Relaxed crystal structures

Ag2HgGeSe4 (P1), relaxed in r2SCAN+rVV10:
{"group": "P1", "cell": {"a": 6.142, "b": 5.912, "c": 7.073, "alpha": 64.53, "beta": 64.2, "gamma": 90.49}, "sites": [["Ag", "1a", 0, 0, 0], ["Ag", "1a", 0.7981, 0.4515, 0.4371], ["Hg", "1a", 0.6058, 0.5584, 0.9093], ["Ge", "1a", 0.3035, 0.8643, 0.4536], ["Se", "1a", 0.2482, 0.7451, 0.1947], ["Se", "1a", 0.3554, 0.4752, 0.7195], ["Se", "1a", 0.6746, 0.1936, 0.2383], ["Se", "1a", 0.9504, 0.9941, 0.6583]]}

Ag2HgGeSe3S (P1), relaxed in r2SCAN+rVV10:
{"group": "P1", "cell": {"a": 5.847, "b": 6.067, "c": 6.973, "alpha": 115.86, "beta": 65.45, "gamma": 89.59}, "sites": [["Ag", "1a", 0, 0, 0], ["Ag", "1a", 0.5422, 0.7962, 0.5704], ["Hg", "1a", 0.4241, 0.5785, 0.0863], ["Ge", "1a", 0.132, 0.2867, 0.5558], ["Se", "1a", 0.5165, 0.344, 0.291], ["Se", "1a", 0.8, 0.6569, 0.7708], ["Se", "1a", 0.9965, 0.9346, 0.3433], ["S", "1a", 0.2497, 0.227, 0.7992]]}
